Relaxed structures from a DFT study of a Ge dangling bond (backed by two Ge and one O) near the interface of Al2O3 on Ge(001)

They can include metastable forms and reference structures, such as a clean host or a free molecule. Learned potentials proposed many of the starting structures, and made any amorphous part.

A reaction's end (Al52Ge96H4O90), relaxed in r2SCAN:
242
Lattice="11.3521 0 0 0 11.3521 0 0.9681 0.4424 29.8057" pbc="T T T"
O 8.492 8.793 0.094
Ge 1.967 2.288 0.496
Ge 4.42 4.262 0.457
Ge 7.471 1.434 0.595
Ge 10.486 4.955 0.727
Ge 1.049 6.542 0.798
Ge 7.321 7.588 0.855
Ge 9.888 9.715 0.892
H 3.136 2.021 1.471
Ge 5.919 2.846 1.886
Ge 0.162 3.114 1.947
Ge 3.727 10.949 1.92
Ge 3.065 5.729 1.952
Ge 8.724 5.902 2.101
Ge 0.213 8.43 2.108
Ge 5.636 8.908 2.109
Ge 8.711 0.05 2.153
Ge 7.302 4.328 3.34
Ge 1.797 9.978 3.277
Ge 4.611 1.379 3.429
Ge 10.252 1.498 3.369
Ge 4.466 7.169 3.405
Ge 1.749 4.276 3.456
Ge 10.159 7.171 3.632
Ge 7.335 9.976 3.573
Ge 0.375 0.081 4.753
Ge 3.161 2.826 4.828
Ge 8.796 2.929 4.779
Ge 5.931 5.752 4.805
Ge 0.313 5.702 4.886
Ge 3.072 8.562 4.856
Ge 6.012 0.097 4.963
Ge 8.774 8.602 4.988
Ge 4.533 4.32 6.236
Ge 1.728 1.472 6.273
Ge 7.431 1.536 6.31
Ge 10.208 4.313 6.257
Ge 7.333 7.148 6.304
Ge 1.676 7.164 6.307
Ge 4.524 9.998 6.259
Ge 10.261 10.065 6.254
Ge 8.855 0.115 7.705
Ge 0.277 2.904 7.67
Ge 5.968 2.945 7.687
Ge 3.126 5.739 7.678
Ge 8.802 5.743 7.68
Ge 0.266 8.608 7.696
Ge 5.934 8.602 7.695
Ge 3.137 11.41 7.693
Ge 4.557 1.499 9.107
Ge 10.247 1.521 9.137
Ge 1.697 4.333 9.103
Ge 7.401 4.341 9.105
Ge 4.527 7.179 9.094
Ge 10.197 7.179 9.122
Ge 1.701 10.017 9.093
Ge 7.389 10.029 9.093
Ge 3.091 2.886 10.521
Ge 8.804 2.928 10.535
Ge 5.987 5.788 10.472
Ge 11.647 5.771 10.54
Ge 3.099 8.597 10.494
Ge 8.78 8.608 10.538
Ge 6.009 11.472 10.541
Ge 11.68 11.454 10.513
Ge 4.558 4.356 11.82
Ge 4.509 10.04 11.868
Ge 10.226 10.078 11.887
Ge 1.688 1.484 12.018
Ge 7.434 1.529 12.014
Ge 10.247 4.313 11.951
Ge 1.695 7.237 11.969
Ge 7.343 7.182 11.962
Ge 5.933 3.012 13.308
Ge 3.175 5.749 13.25
Ge 8.827 5.752 13.323
Ge 5.868 8.644 13.307
Ge 11.624 8.736 13.352
Ge 3.147 11.398 13.396
Ge 8.95 11.486 13.415
Ge 11.554 2.839 13.459
Ge 1.8 4.294 14.637
Ge 7.35 10.072 14.606
Ge 4.651 1.468 14.73
Ge 10.191 7.28 14.683
Ge 7.444 4.308 14.772
Ge 4.468 7.186 14.75
Ge 1.637 10.136 14.917
Ge 10.121 1.607 15.146
Ge 11.763 5.861 15.833
Ge 6.455 0.481 15.986
Ge 6.259 6.049 15.985
Ge 8.562 8.562 16.023
Ge 3.11 2.78 16.098
Ge 2.775 8.348 16.148
Ge 7.933 2.468 16.367
Ge 0.568 0.435 16.562
O 7.467 7.228 16.674
O 1.486 7.053 16.823
H 11.045 5.17 17.005
O 1.77 1.905 17.088
O 6.374 3.144 17.372
O 9.11 9.489 17.372
H 5.949 11.507 17.378
O 3.586 9.115 17.458
O 3.578 3.551 17.639
O 5.767 5.853 17.715
O 8.707 2.334 18.052
O 11.709 11.003 18.085
O 6.481 9.155 18.185
Al 5.244 4.228 18.389
Al 6.602 7.348 18.537
Al 1.845 3.153 18.564
Al 0.991 6.767 18.585
Al 4.787 9.178 18.678
O 1.685 5.097 18.812
Al 7.05 2.427 18.974
O 11.415 3.067 18.976
Al 8.347 9.375 18.976
O 5.771 1.302 19.224
O 1.274 8.333 19.192
O 10.752 6.218 19.332
O 8.139 7.58 19.388
Al 11.698 9.785 19.381
Al 9.87 2.231 19.527
O 5.065 7.686 19.575
O 6.615 3.972 19.724
O 4.367 4.785 19.822
O 10.061 9.174 19.831
O 4.456 10.404 19.911
Al 11.207 4.589 20.03
O 7.705 10.668 20.029
O 2.494 3.021 20.218
Al 6.021 11.305 20.204
O 8.109 1.902 20.342
Al 2.712 4.939 20.331
Al 9.785 7.447 20.323
O 10.262 0.706 20.547
O 9.774 3.748 20.679
O 1.359 10.709 20.693
Al 5.628 4.442 21.127
O 2.964 6.589 21.082
Al 3.1 10.493 21.077
Al 8.54 0.328 21.334
O 1.063 4.982 21.286
Al 4.533 7.514 21.268
Al 11.618 0.452 21.645
Al 8.41 3.133 21.602
O 5.658 6.138 21.699
O 11.175 7.405 21.719
O 8.781 6.999 21.819
Al 2.731 2.402 21.861
Al 1.403 6.635 21.921
O 3.457 0.669 22.009
O 3.516 9.016 22.002
O 6.271 11.537 21.978
O 4.574 3.311 22.053
O 6.246 8.528 22.1
O 0.968 1.908 22.31
O 7.269 4.227 22.34
Al 7.077 6.994 22.279
O 8.812 1.679 22.57
O 8.5 10.353 22.662
Al 4.92 0.628 23.051
Al 10.044 7.137 23.054
Al 6.763 9.884 23.098
O 11.268 10.903 23.156
O 2.579 3.267 23.485
O 1.734 6.733 23.584
Al 4.301 3.486 23.8
Al 3.858 9.105 23.757
O 5.127 10.408 23.867
Al 0.892 2.721 24.02
O 7.399 6.46 23.953
Al 9.746 10.271 23.956
Al 7.122 4.602 24.099
O 10.389 5.814 24.22
O 10.005 8.488 24.188
Al 8.875 1.848 24.281
O 4.845 1.857 24.304
O 10.305 2.912 24.405
O 4.458 7.633 24.358
O 5.31 4.796 24.516
O 7.391 2.78 24.583
O 2.607 10.067 24.645
Al 1.049 10.928 24.552
Al 12.135 5.958 24.714
O 7.159 9.138 24.827
O 1.312 1.26 25.035
O 9.046 11.583 25.002
O 0.869 4.266 25.162
Al 9.956 4.418 25.373
Al 4.917 6.378 25.409
Al 7.665 7.485 25.375
O 11.267 10.083 25.618
O 8.182 4.739 25.667
Al 5.208 1.514 26.044
Al 10.725 8.299 25.955
O 12.014 7.021 26.125
O 6.602 0.41 26.186
Al 7.342 3.268 26.341
Al 6.442 10.003 26.25
O 9.056 7.668 26.43
Al 3.266 10.197 26.379
O 3.749 0.631 26.456
O 6.351 6.9 26.459
O 2.78 3.136 26.625
Al 2.137 1.478 26.687
O 3.758 5.948 26.674
O 5.693 3.013 26.819
Al 8.428 11.707 26.754
O 8.551 2.171 26.921
Al 0.922 3.867 26.94
O 2.757 8.557 26.95
O 4.903 9.632 26.949
O 10.47 4.052 27.03
Al 2.125 6.891 27.25
O 7.934 9.992 27.322
O 1.737 11.051 27.273
O 12.005 2.201 27.53
Al 11.315 10.589 27.472
O 10.034 0.416 27.582
Al 3.445 4.431 27.551
O 10.726 8.932 27.684
Al 10.187 2.293 27.774
O 1.759 5.143 27.816
Al 8.994 8.695 27.972
Al 6.399 6.836 28.266
Al 3.875 8.626 28.418
O 6.335 5.207 28.893
O 7.954 7.54 28.917
O 2.494 7.383 28.962
O 5.204 7.749 29.047
H 10.953 5.062 29.142
Al 2.186 11.12 29.054
O 2.751 1.39 29.225
O 3.911 3.965 29.271
O 11.819 10.797 29.341
O 7.384 0.796 29.427
O 9.681 2.625 29.445
O 3.37 9.973 29.409
Ge 6.031 10.952 29.551

A reaction's end (Al52Ge96H4O90), relaxed in r2SCAN:
242
Lattice="11.3521 0 0 0 11.3521 0 0.9681 0.4424 29.8057" pbc="T T T"
O 8.52 8.75 0.081
Ge 5.017 10.574 0.418
Ge 2.06 1.958 0.522
Ge 4.396 4.233 0.481
Ge 7.478 1.425 0.683
Ge 10.593 4.882 0.73
Ge 1.075 6.543 0.81
Ge 7.46 7.446 0.829
Ge 9.877 9.71 0.874
Ge 3.356 0.323 1.892
Ge 5.976 2.938 1.915
Ge 0.297 3.039 1.917
Ge 3.078 5.743 1.955
Ge 5.829 8.802 1.973
Ge 8.849 5.859 2.101
Ge 0.24 8.475 2.072
Ge 8.774 0.069 2.187
Ge 1.755 10.127 3.218
Ge 4.466 7.26 3.332
Ge 10.283 1.56 3.387
Ge 7.339 4.415 3.368
Ge 4.637 1.6 3.5
Ge 1.76 4.311 3.464
Ge 7.334 10.006 3.538
Ge 10.188 7.235 3.623
Ge 0.363 0.141 4.776
Ge 8.8 2.981 4.782
Ge 5.934 5.86 4.78
Ge 3.083 8.689 4.763
Ge 5.983 0.135 4.91
Ge 3.162 2.95 4.905
Ge 0.316 5.751 4.871
Ge 8.77 8.653 4.972
Ge 1.698 7.25 6.239
Ge 4.518 10.058 6.244
Ge 1.734 1.525 6.287
Ge 7.417 1.57 6.274
Ge 4.56 4.433 6.256
Ge 10.216 4.365 6.256
Ge 7.344 7.206 6.305
Ge 10.252 10.112 6.252
Ge 8.841 0.162 7.692
Ge 0.28 2.957 7.672
Ge 5.977 2.997 7.669
Ge 3.13 5.839 7.665
Ge 8.805 5.788 7.676
Ge 0.275 8.652 7.669
Ge 5.935 8.659 7.681
Ge 3.141 11.46 7.695
Ge 4.562 1.553 9.098
Ge 10.239 1.567 9.125
Ge 1.704 4.401 9.084
Ge 7.408 4.38 9.099
Ge 4.533 7.246 9.096
Ge 10.207 7.225 9.108
Ge 1.701 10.057 9.082
Ge 7.385 10.078 9.088
Ge 6.007 0.167 10.537
Ge 3.091 2.94 10.505
Ge 8.804 2.967 10.535
Ge 5.986 5.828 10.46
Ge 11.648 5.815 10.534
Ge 3.097 8.645 10.496
Ge 8.782 8.649 10.525
Ge 11.672 11.493 10.497
Ge 4.559 4.396 11.814
Ge 10.25 4.35 11.947
Ge 7.347 7.216 11.95
Ge 4.509 10.082 11.867
Ge 10.226 10.115 11.881
Ge 1.685 1.523 11.999
Ge 7.435 1.564 12.013
Ge 1.696 7.273 11.967
Ge 3.173 5.779 13.248
Ge 5.931 3.045 13.302
Ge 8.824 5.782 13.319
Ge 5.867 8.672 13.298
Ge 11.621 8.768 13.347
Ge 3.14 11.435 13.388
Ge 8.949 11.516 13.413
Ge 11.552 2.866 13.453
Ge 1.801 4.315 14.633
Ge 7.352 10.092 14.6
Ge 4.65 1.495 14.721
Ge 4.47 7.21 14.748
Ge 10.19 7.308 14.68
Ge 7.447 4.327 14.769
Ge 1.639 10.157 14.913
Ge 10.122 1.631 15.148
Ge 11.762 5.881 15.826
Ge 6.449 0.496 15.978
Ge 6.257 6.061 15.982
Ge 8.556 8.579 16.025
Ge 3.107 2.794 16.097
Ge 2.772 8.361 16.149
Ge 7.927 2.479 16.372
Ge 0.565 0.44 16.563
O 7.464 7.239 16.669
O 1.49 7.059 16.823
H 11.038 5.189 16.994
O 1.768 1.91 17.082
O 6.374 3.138 17.373
O 9.1 9.502 17.377
H 5.941 11.525 17.372
O 3.58 9.127 17.462
O 3.581 3.549 17.64
O 5.771 5.85 17.712
O 8.701 2.322 18.055
O 11.711 10.997 18.081
O 6.473 9.153 18.191
Al 5.245 4.224 18.391
Al 6.596 7.347 18.54
Al 1.839 3.142 18.567
Al 0.991 6.755 18.587
Al 4.78 9.175 18.684
O 1.684 5.084 18.807
Al 7.045 2.409 18.978
O 11.408 3.054 18.976
Al 8.346 9.368 18.984
O 5.772 1.275 19.218
O 1.271 8.323 19.191
O 10.748 6.204 19.328
O 8.136 7.572 19.386
Al 11.696 9.776 19.381
Al 9.864 2.214 19.532
O 5.055 7.675 19.571
O 6.606 3.953 19.726
O 4.362 4.771 19.824
O 10.06 9.159 19.831
O 4.451 10.392 19.923
Al 11.196 4.574 20.03
O 7.701 10.651 20.044
O 2.489 3.002 20.22
Al 6.017 11.289 20.217
O 8.103 1.883 20.346
Al 2.706 4.919 20.332
Al 9.782 7.431 20.325
O 10.258 0.689 20.55
O 9.764 3.733 20.679
O 1.353 10.694 20.694
Al 5.62 4.42 21.133
O 2.954 6.568 21.083
Al 3.091 10.471 21.086
O 1.056 4.96 21.282
Al 4.524 7.492 21.263
Al 8.54 11.658 21.348
Al 8.404 3.114 21.606
Al 11.612 0.436 21.651
O 5.65 6.119 21.696
O 11.165 7.375 21.718
O 8.772 6.967 21.813
Al 2.718 2.384 21.869
Al 1.394 6.609 21.926
O 3.444 0.647 22.017
O 3.508 8.985 22.001
O 6.26 11.519 21.992
O 4.564 3.292 22.06
O 6.24 8.506 22.109
O 0.959 1.891 22.321
O 7.258 4.204 22.34
Al 7.069 6.972 22.281
O 8.812 1.664 22.574
O 8.495 10.331 22.676
Al 4.902 0.597 23.063
Al 10.034 7.096 23.053
Al 6.756 9.862 23.112
O 11.262 10.882 23.154
O 2.571 3.245 23.494
O 1.716 6.699 23.59
Al 4.293 3.455 23.809
Al 3.847 9.06 23.758
O 5.105 10.372 23.868
Al 0.892 2.686 24.049
O 7.392 6.433 23.952
Al 9.751 10.242 23.974
Al 7.109 4.576 24.101
O 10.379 5.777 24.229
O 9.997 8.447 24.178
O 4.824 1.824 24.316
Al 8.86 1.826 24.286
O 10.289 2.886 24.433
O 4.435 7.592 24.384
O 5.302 4.766 24.523
O 7.369 2.752 24.581
O 2.58 10.007 24.638
Al 1.04 10.904 24.557
Al 12.127 5.915 24.724
O 7.135 9.112 24.838
O 9.019 11.56 25.001
O 1.313 1.225 25.052
O 0.871 4.23 25.184
Al 9.931 4.394 25.395
Al 4.901 6.335 25.435
Al 7.643 7.46 25.373
O 11.211 10.059 25.586
O 8.153 4.707 25.677
Al 10.718 8.247 25.942
Al 5.168 1.465 26.058
O 12.016 6.969 26.144
O 6.572 11.725 26.187
Al 7.298 3.236 26.338
Al 6.417 9.967 26.275
O 9.045 7.63 26.413
Al 3.239 10.134 26.363
O 3.718 0.567 26.457
O 6.339 6.876 26.47
O 2.763 3.083 26.657
O 3.77 5.868 26.716
Al 8.388 11.671 26.742
Al 2.119 1.429 26.756
O 5.646 2.978 26.825
O 8.501 2.141 26.933
Al 0.911 3.828 26.961
O 2.754 8.496 26.965
O 4.875 9.591 26.961
O 10.449 4.046 27.052
O 1.691 10.96 27.229
Al 2.144 6.821 27.27
O 7.911 9.952 27.33
Al 11.261 10.564 27.439
O 11.935 2.156 27.492
Al 3.471 4.334 27.608
O 9.98 11.734 27.583
O 10.712 8.897 27.661
Al 10.138 2.267 27.771
O 1.779 5.075 27.869
Al 8.981 8.657 27.949
Al 6.396 6.817 28.278
Al 3.883 8.606 28.433
O 6.241 5.18 28.873
O 8.003 7.448 28.902
H 5.542 10.534 28.869
O 2.611 1.352 28.994
O 2.553 7.314 28.974
Al 2.134 11.031 28.997
O 5.252 7.784 29.072
H 10.975 5.051 29.164
O 11.769 10.789 29.307
O 9.618 2.595 29.441
O 3.958 3.766 29.366
O 3.296 9.91 29.458
O 7.32 0.746 29.664

A reaction's end (Al52Ge96H4O90), relaxed in r2SCAN:
242
Lattice="11.3521 0 0 0 11.3521 0 0.9681 0.4424 29.8057" pbc="T T T"
O 8.46 8.726 0.132
Ge 4.392 4.226 0.498
Ge 7.474 1.43 0.592
Ge 2.144 1.886 0.57
Ge 10.69 4.824 0.73
Ge 7.679 7.202 0.713
Ge 1.114 6.55 0.817
Ge 9.865 9.693 0.896
H 6.29 7.598 1.378
Ge 3.476 0.163 1.868
Ge 5.954 2.888 1.897
Ge 0.359 2.984 1.937
Ge 3.093 5.753 1.99
Ge 5.498 9.118 1.994
Ge 8.727 0.075 2.148
Ge 0.245 8.472 2.087
Ge 8.965 5.732 2.179
Ge 1.741 10.154 3.23
Ge 10.248 1.556 3.369
Ge 7.294 4.382 3.362
Ge 4.442 7.308 3.37
Ge 4.596 1.574 3.495
Ge 1.758 4.315 3.483
Ge 7.283 10.004 3.501
Ge 10.202 7.247 3.647
Ge 0.321 0.144 4.776
Ge 8.776 2.975 4.785
Ge 5.918 5.873 4.776
Ge 3.032 8.704 4.798
Ge 5.969 0.149 4.912
Ge 3.157 2.952 4.913
Ge 0.312 5.75 4.895
Ge 8.734 8.662 4.954
Ge 4.504 10.067 6.249
Ge 1.712 1.526 6.281
Ge 7.404 1.568 6.288
Ge 4.552 4.436 6.26
Ge 10.198 4.361 6.259
Ge 1.679 7.25 6.273
Ge 7.332 7.206 6.303
Ge 10.224 10.11 6.251
Ge 3.123 0.114 7.697
Ge 8.825 0.159 7.701
Ge 0.267 2.955 7.675
Ge 5.965 3.001 7.676
Ge 3.123 5.838 7.678
Ge 8.794 5.79 7.679
Ge 5.92 8.661 7.68
Ge 11.598 8.654 7.68
Ge 4.545 1.558 9.101
Ge 10.228 1.566 9.129
Ge 1.689 4.4 9.088
Ge 7.397 4.383 9.104
Ge 4.524 7.249 9.102
Ge 10.187 7.226 9.119
Ge 1.685 10.06 9.083
Ge 7.367 10.078 9.093
Ge 5.99 0.169 10.539
Ge 3.077 2.943 10.511
Ge 8.794 2.968 10.537
Ge 5.977 5.831 10.465
Ge 11.635 5.817 10.538
Ge 3.084 8.649 10.497
Ge 8.764 8.652 10.533
Ge 11.662 11.495 10.502
Ge 4.548 4.399 11.816
Ge 10.239 4.351 11.95
Ge 4.495 10.085 11.87
Ge 10.214 10.118 11.884
Ge 1.674 1.526 12.004
Ge 7.423 1.566 12.012
Ge 7.334 7.218 11.957
Ge 1.685 7.276 11.969
Ge 3.163 5.783 13.249
Ge 5.922 3.048 13.303
Ge 8.814 5.784 13.322
Ge 5.854 8.675 13.301
Ge 11.611 8.771 13.349
Ge 3.129 11.438 13.391
Ge 8.935 11.517 13.415
Ge 11.541 2.869 13.456
Ge 1.792 4.317 14.634
Ge 7.34 10.094 14.602
Ge 4.644 1.496 14.72
Ge 4.461 7.212 14.749
Ge 10.182 7.309 14.68
Ge 7.442 4.325 14.772
Ge 1.63 10.158 14.914
Ge 10.115 1.628 15.149
Ge 11.754 5.884 15.826
Ge 6.439 0.497 15.981
Ge 6.251 6.062 15.979
Ge 8.55 8.582 16.022
Ge 3.102 2.796 16.093
Ge 2.767 8.365 16.148
Ge 7.926 2.475 16.37
Ge 0.561 0.443 16.564
O 7.456 7.243 16.669
O 1.484 7.063 16.821
H 11.032 5.193 16.996
O 1.765 1.912 17.081
O 6.372 3.135 17.371
O 9.097 9.504 17.374
H 5.927 11.528 17.373
O 3.576 9.13 17.461
O 3.578 3.551 17.637
O 5.768 5.85 17.709
O 8.701 2.324 18.056
O 11.708 11.004 18.084
O 6.473 9.159 18.19
Al 5.245 4.224 18.386
Al 6.595 7.35 18.533
Al 1.84 3.146 18.563
Al 0.99 6.759 18.584
Al 4.778 9.179 18.681
O 1.685 5.089 18.806
Al 7.047 2.412 18.978
O 11.409 3.06 18.973
Al 8.342 9.373 18.981
O 5.771 1.282 19.226
O 1.27 8.327 19.19
O 10.748 6.206 19.324
O 8.134 7.576 19.384
Al 11.695 9.781 19.38
Al 9.867 2.22 19.529
O 5.054 7.678 19.566
O 6.609 3.959 19.718
O 4.363 4.769 19.821
O 10.058 9.165 19.828
O 4.449 10.393 19.923
Al 11.2 4.579 20.029
O 7.701 10.657 20.043
O 2.489 3.006 20.218
Al 6.016 11.291 20.217
O 8.105 1.887 20.349
Al 2.708 4.923 20.328
Al 9.785 7.436 20.317
O 10.262 0.694 20.548
O 9.771 3.735 20.68
O 1.353 10.695 20.697
Al 5.624 4.42 21.125
O 2.962 6.572 21.081
Al 3.091 10.472 21.087
O 1.061 4.966 21.281
Al 4.531 7.497 21.259
Al 8.549 11.663 21.341
Al 8.414 3.113 21.61
Al 11.616 0.442 21.653
O 5.656 6.12 21.686
O 11.175 7.383 21.706
O 8.783 6.976 21.809
Al 2.722 2.386 21.865
Al 1.402 6.617 21.921
O 3.442 0.648 22.018
O 3.51 8.989 22.005
O 6.252 11.511 21.995
O 4.573 3.288 22.054
O 6.239 8.507 22.097
O 0.963 1.898 22.32
O 7.263 4.206 22.331
Al 7.077 6.974 22.262
O 8.821 1.663 22.578
O 8.496 10.336 22.667
Al 10.051 7.107 23.044
Al 4.898 0.595 23.067
Al 6.753 9.868 23.093
O 11.264 10.896 23.161
O 2.578 3.25 23.488
O 1.719 6.717 23.585
Al 4.299 3.455 23.802
Al 3.843 9.059 23.764
O 7.392 6.432 23.931
O 5.106 10.37 23.876
Al 0.9 2.695 24.047
Al 9.747 10.251 23.964
Al 7.112 4.579 24.088
O 10.392 5.79 24.225
O 10.027 8.465 24.16
O 4.825 1.825 24.317
Al 8.869 1.83 24.294
O 10.298 2.897 24.429
O 4.435 7.591 24.387
O 5.305 4.765 24.516
O 7.373 2.758 24.569
O 2.581 10.015 24.643
Al 1.041 10.913 24.564
Al 12.139 5.927 24.724
O 7.14 9.116 24.817
O 9.024 11.559 25.008
O 1.322 1.234 25.052
O 0.891 4.241 25.179
Al 7.637 7.46 25.345
Al 9.937 4.407 25.387
Al 4.899 6.327 25.431
O 11.225 10.063 25.603
O 8.158 4.716 25.664
Al 10.734 8.259 25.928
Al 5.169 1.477 26.06
O 12.03 6.981 26.146
Al 6.412 9.978 26.24
O 6.577 11.738 26.188
Al 7.308 3.242 26.324
O 9.05 7.643 26.361
Al 3.238 10.146 26.369
O 3.721 0.579 26.467
O 6.349 6.862 26.45
O 2.771 3.092 26.673
O 3.781 5.868 26.727
Al 2.12 1.438 26.762
O 5.664 2.983 26.825
Al 8.39 11.684 26.757
O 8.532 2.156 26.897
O 4.881 9.6 26.941
Al 0.922 3.844 26.956
O 10.462 4.072 27.042
O 2.763 8.504 26.969
O 1.689 10.97 27.238
Al 2.16 6.831 27.279
O 7.894 9.95 27.319
O 11.937 2.169 27.478
Al 11.26 10.562 27.454
Al 3.471 4.339 27.636
O 9.981 11.739 27.602
O 10.691 8.895 27.667
Al 10.152 2.288 27.76
O 1.781 5.089 27.878
Al 8.962 8.649 27.889
Al 6.415 6.788 28.253
Al 3.931 8.616 28.411
O 8.08 7.358 28.823
O 6.24 5.175 28.889
O 2.582 1.352 29.025
O 2.608 7.314 28.981
O 5.319 7.814 29.036
Al 2.139 11.024 29.006
H 10.98 5.05 29.196
O 11.774 10.737 29.317
O 7.375 0.807 29.446
O 9.651 2.65 29.426
O 3.962 3.757 29.386
O 3.347 9.93 29.425
Ge 5.968 11.003 29.669
